Relaxed structures: Pd(001) on Mo2C(110) (ζ-Fe2N structure)

The metal film is strained to fit the substrate, and the learned potential PET-MAD placed it. DFT then relaxed the substrate's upper half and the film's two nearest planes, with the rest of the film rigid.

The substrate's slab alone (36 C and 72 Mo atoms), relaxed in r2SCAN+rVV10:
108
Lattice="-7.6644 0 0 0 -15.5924 0 0 0 28.769" pbc="T T F"
Mo -7.199 -15.204 5.5
Mo -3.366 -13.383 5.5
Mo -7.199 -10.007 5.5
Mo -3.366 -8.186 5.5
Mo -7.199 -4.809 5.5
Mo -3.366 -2.988 5.5
C -6.528 -11.805 5.952
C -2.696 -11.583 5.951
C -6.528 -6.607 5.952
C -2.696 -6.386 5.951
C -6.528 -1.41 5.952
C -2.696 -1.188 5.951
Mo -0.825 -12.48 6.356
Mo -4.656 -10.909 6.356
Mo -0.825 -7.283 6.356
Mo -4.656 -5.712 6.356
Mo -0.825 -2.085 6.356
Mo -4.656 -0.514 6.356
Mo -1.97 -15.218 7.127
Mo -5.802 -13.369 7.127
Mo -1.97 -10.021 7.127
Mo -5.802 -8.171 7.127
Mo -1.97 -4.823 7.127
Mo -5.802 -2.974 7.127
C -3.885 -14.3 7.166
C -0.053 -14.287 7.167
C -3.885 -9.102 7.166
C -0.053 -9.089 7.167
C -3.885 -3.905 7.166
C -0.053 -3.892 7.167
Mo -3.101 -12.562 8.102
Mo -6.932 -10.827 8.102
Mo -3.101 -7.365 8.102
Mo -6.932 -5.63 8.102
Mo -3.101 -2.167 8.102
Mo -6.932 -0.432 8.102
Mo -4.404 -15.2 8.992
Mo -0.571 -13.386 8.992
Mo -4.404 -10.002 8.992
Mo -0.571 -8.189 8.992
Mo -4.404 -4.805 8.992
Mo -0.571 -2.992 8.992
Mo -5.556 -12.579 9.909
Mo -1.724 -10.809 9.909
Mo -5.556 -7.382 9.909
Mo -1.724 -5.612 9.909
Mo -5.556 -2.185 9.909
Mo -1.724 -0.414 9.909
C -7.485 -11.694 9.95
C -3.652 -11.694 9.95
C -7.485 -6.497 9.95
C -3.652 -6.497 9.95
C -7.485 -1.299 9.95
C -3.652 -1.299 9.95
Mo -6.739 -15.172 10.863
C -4.806 -14.298 10.861
C -0.974 -14.288 10.861
Mo -2.907 -13.414 10.862
Mo -6.739 -9.975 10.863
C -4.806 -9.1 10.861
C -0.974 -9.091 10.861
Mo -2.907 -8.217 10.862
Mo -6.739 -4.777 10.863
C -4.806 -3.903 10.861
C -0.974 -3.894 10.861
Mo -2.907 -3.019 10.862
Mo -0.233 -12.599 11.817
Mo -4.065 -10.79 11.817
Mo -0.233 -7.401 11.817
Mo -4.065 -5.593 11.817
Mo -0.233 -2.204 11.817
Mo -4.065 -0.395 11.817
Mo -1.534 -15.161 12.701
Mo -5.367 -13.425 12.701
Mo -1.534 -9.963 12.701
Mo -5.367 -8.228 12.701
Mo -1.534 -4.766 12.701
Mo -5.367 -3.03 12.701
C -4.584 -11.689 13.64
C -0.752 -11.699 13.64
C -4.584 -6.492 13.64
C -0.752 -6.502 13.64
C -4.584 -1.295 13.64
C -0.752 -1.304 13.64
Mo -2.666 -12.62 13.686
Mo -6.498 -10.77 13.687
Mo -2.666 -7.422 13.686
Mo -6.498 -5.572 13.687
Mo -2.666 -2.225 13.686
Mo -6.498 -0.375 13.687
Mo -3.814 -15.075 14.453
Mo -7.647 -13.511 14.452
Mo -3.814 -9.878 14.453
Mo -7.647 -8.313 14.452
Mo -3.814 -4.681 14.453
Mo -7.647 -3.116 14.452
C -5.775 -14.405 14.859
C -1.943 -14.181 14.859
C -5.775 -9.207 14.859
C -1.943 -8.984 14.859
C -5.775 -4.01 14.859
C -1.943 -3.787 14.859
Mo -5.102 -12.606 15.306
Mo -1.271 -10.783 15.306
Mo -5.102 -7.409 15.306
Mo -1.271 -5.586 15.306
Mo -5.102 -2.211 15.306
Mo -1.271 -0.388 15.306

The strained film alone (64 Pd atoms), relaxed in r2SCAN+rVV10:
64
Lattice="-7.6644 0 0 0 -15.5924 0 0 0 28.769" pbc="T T F"
Pd -6.573 -14.168 17.557
Pd -2.741 -14.168 17.557
Pd -4.657 -12.219 17.557
Pd -0.825 -12.219 17.557
Pd -6.573 -10.27 17.557
Pd -2.741 -10.27 17.557
Pd -4.657 -8.321 17.557
Pd -0.825 -8.321 17.557
Pd -6.573 -6.372 17.557
Pd -2.741 -6.372 17.557
Pd -4.657 -4.423 17.557
Pd -0.825 -4.423 17.557
Pd -6.573 -2.474 17.557
Pd -2.741 -2.474 17.557
Pd -4.657 -0.525 17.557
Pd -0.825 -0.525 17.557
Pd -4.657 -14.168 19.503
Pd -0.824 -14.168 19.503
Pd -6.573 -12.219 19.503
Pd -2.74 -12.219 19.503
Pd -4.657 -10.27 19.503
Pd -0.824 -10.27 19.503
Pd -6.573 -8.321 19.503
Pd -2.74 -8.321 19.503
Pd -4.657 -6.372 19.503
Pd -0.824 -6.372 19.503
Pd -6.573 -4.423 19.503
Pd -2.74 -4.423 19.503
Pd -4.657 -2.474 19.503
Pd -0.824 -2.474 19.503
Pd -6.573 -0.525 19.503
Pd -2.74 -0.525 19.503
Pd -6.572 -14.167 21.453
Pd -2.739 -14.167 21.453
Pd -4.655 -12.218 21.453
Pd -0.823 -12.218 21.453
Pd -6.572 -10.269 21.453
Pd -2.739 -10.269 21.453
Pd -4.655 -8.32 21.453
Pd -0.823 -8.32 21.453
Pd -6.572 -6.371 21.453
Pd -2.739 -6.371 21.453
Pd -4.655 -4.422 21.453
Pd -0.823 -4.422 21.453
Pd -6.572 -2.473 21.453
Pd -2.739 -2.473 21.453
Pd -4.655 -0.524 21.453
Pd -0.823 -0.524 21.453
Pd -4.655 -14.167 23.399
Pd -0.823 -14.167 23.399
Pd -6.572 -12.218 23.399
Pd -2.739 -12.218 23.399
Pd -4.655 -10.269 23.399
Pd -0.823 -10.269 23.399
Pd -6.572 -8.32 23.399
Pd -2.739 -8.32 23.399
Pd -4.655 -6.371 23.399
Pd -0.823 -6.371 23.399
Pd -6.572 -4.422 23.399
Pd -2.739 -4.422 23.399
Pd -4.655 -2.473 23.399
Pd -0.823 -2.473 23.399
Pd -6.572 -0.524 23.399
Pd -2.739 -0.524 23.399
